Relaxed surfaces of MnN (F-43m)

Miller indices refer to the conventional cell with roughly a = 4.2 Å. A slab's termination, or an adsorbate's site, needn't be the most stable one. Unless it was free, the lattice is the bulk crystal's, which may come from another functional.

A (331) slab (15 Mn and 15 N atoms), relaxed in PBEsol with the first 10 atoms held:
30
Lattice="2.9714 0 0 1.4857 6.476 0 0 0 28.0177" pbc="T T F"
N 0 0 11.96
Mn 2.971 5.453 12.201
N 1.486 2.386 12.924
Mn 2.971 1.363 13.165
N 2.971 4.772 13.888
Mn 1.486 3.749 14.129
N 2.971 0.682 14.852
Mn 2.971 6.135 15.093
N 1.486 3.068 15.816
Mn 2.971 2.045 16.057
N 1.486 1.157 7.109
Mn 2.971 0.504 7.755
N 2.971 3.454 8.134
Mn 1.486 2.515 8.371
N 1.486 5.79 9.076
Mn 2.971 4.789 9.299
N 1.486 1.77 10.033
Mn 2.971 0.766 10.283
N 2.971 4.104 10.988
Mn 1.486 3.106 11.258
N 2.971 5.5 16.804
Mn 1.486 4.493 16.955
N 2.971 1.514 17.803
Mn 1.486 0.482 17.887
N 1.486 3.887 18.742
Mn 2.971 2.923 18.91
Mn 1.486 5.518 19.39
N 2.971 6.348 19.774
Mn 1.486 1.502 20.432
N 2.971 2.377 20.705

A (110) slab (20 Mn and 20 N atoms), relaxed in PBEsol:
40
Lattice="2.9714 0 0 0 8.4044 0 0 0 29.137" pbc="T T F"
N 1.486 1.245 7.121
Mn 0 0.436 7.57
N 0 3.212 8.627
N 0 7.385 8.569
Mn 1.486 2.255 8.668
Mn 1.486 6.633 9.122
N 1.486 1.101 10.057
Mn 0 4.163 10.137
N 1.486 5.168 10.13
Mn 0 0.065 10.221
Mn 1.486 2.028 11.631
N 0 3.057 11.576
N 0 7.27 11.589
Mn 1.486 6.253 11.667
N 1.486 0.919 13.068
Mn 0 4.06 13.105
N 1.486 5.079 13.075
Mn 0 8.288 13.112
Mn 1.486 1.951 14.568
N 0 2.981 14.568
Mn 1.486 6.152 14.568
N 0 7.189 14.568
Mn 0 4.06 16.032
Mn 0 8.288 16.025
N 1.486 0.919 16.069
N 1.486 5.079 16.062
Mn 1.486 2.028 17.506
Mn 1.486 6.253 17.469
N 0 7.27 17.548
N 0 3.057 17.561
Mn 0 0.065 18.916
Mn 0 4.163 19
N 1.486 5.168 19.007
N 1.486 1.101 19.08
Mn 1.486 6.633 20.015
Mn 1.486 2.255 20.469
N 0 3.212 20.51
N 0 7.385 20.568
Mn 0 0.436 21.566
N 1.486 1.245 22.016
